Relaxed point defects in ScZr4N4 (C2/m)

Each is one defect in a periodic cell, named by the atoms that it adds and removes. Nearby atoms may have rearranged, and its site needn't be the most stable one. Unless it was free, the lattice is the bulk crystal's, which may come from another functional.

One N vacancy (N31Sc8Zr32), relaxed in r2SCAN:
71
Lattice="3.9621 -6.4821 -6.8735 -3.9621 -6.4821 6.8735 -2.8628 0 -13.6848" pbc="T T T"
Zr 0.125 -6.482 -15.047
N -1.394 -8.1 -14.359
N -1.394 -4.865 -14.359
Sc -2.861 -6.482 -13.684
N 1.064 -6.482 -13.036
Zr -0.448 -8.109 -12.361
Zr -0.448 -4.855 -12.361
N -1.882 -9.735 -11.666
N -1.869 -6.482 -11.662
N -1.882 -3.229 -11.666
Zr -3.282 -11.348 -11.021
Zr -3.274 -8.103 -11.009
Zr 2.109 -6.482 -11.044
Zr -3.274 -4.861 -11.009
Zr -3.282 -1.616 -11.021
Zr -1.011 -9.734 -9.523
Zr -1.034 -6.482 -9.501
Zr -1.011 -3.23 -9.523
N -2.411 -11.351 -8.876
N -2.412 -8.103 -8.865
N 2.969 -6.482 -8.906
N -2.412 -4.861 -8.865
N -2.411 -1.613 -8.876
Zr -3.904 -6.482 -8.304
Zr -3.842 -9.707 -8.18
Zr 1.55 -8.102 -8.198
Zr 1.55 -4.863 -8.198
Zr -3.842 -3.257 -8.18
N 0.029 -9.721 -7.516
N -5.371 -8.12 -7.492
N 0.04 -6.482 -7.525
N -5.371 -4.845 -7.492
N 0.029 -3.243 -7.516
Sc -1.392 -8.158 -6.864
Sc -1.392 -4.806 -6.864
Sc -1.435 -11.347 -6.84
Sc -6.805 -6.482 -6.821
Sc -1.435 -1.617 -6.84
N -2.901 -9.742 -6.172
N 2.495 -8.102 -6.191
N 2.495 -4.863 -6.191
N -2.901 -3.222 -6.172
Zr 0.975 -9.722 -5.496
Zr -4.418 -8.123 -5.466
Zr 0.952 -6.482 -5.518
Zr -4.418 -4.842 -5.466
Zr 0.975 -3.242 -5.496
N -0.456 -11.344 -4.81
N -0.45 -8.097 -4.82
N -5.854 -6.482 -4.786
N -0.45 -4.867 -4.82
N -0.456 -1.62 -4.81
Zr -1.864 -9.694 -4.179
Zr -1.864 -3.27 -4.179
Zr -1.832 -6.482 -4.098
Zr 0.408 -11.336 -2.675
Zr 0.417 -8.098 -2.673
Zr -4.946 -6.482 -2.656
Zr 0.417 -4.866 -2.673
Zr 0.408 -1.628 -2.675
N -0.987 -9.718 -2.023
N -0.989 -6.482 -2.001
N -0.987 -3.246 -2.023
Zr -2.41 -8.11 -1.303
Zr -2.41 -4.855 -1.303
N -3.931 -6.482 -0.638
Sc 0.003 -9.726 -0.004
Sc 0.003 -3.238 -0.004
N -1.46 -8.1 0.691
N -1.46 -4.864 0.691
Zr -2.979 -6.482 1.378
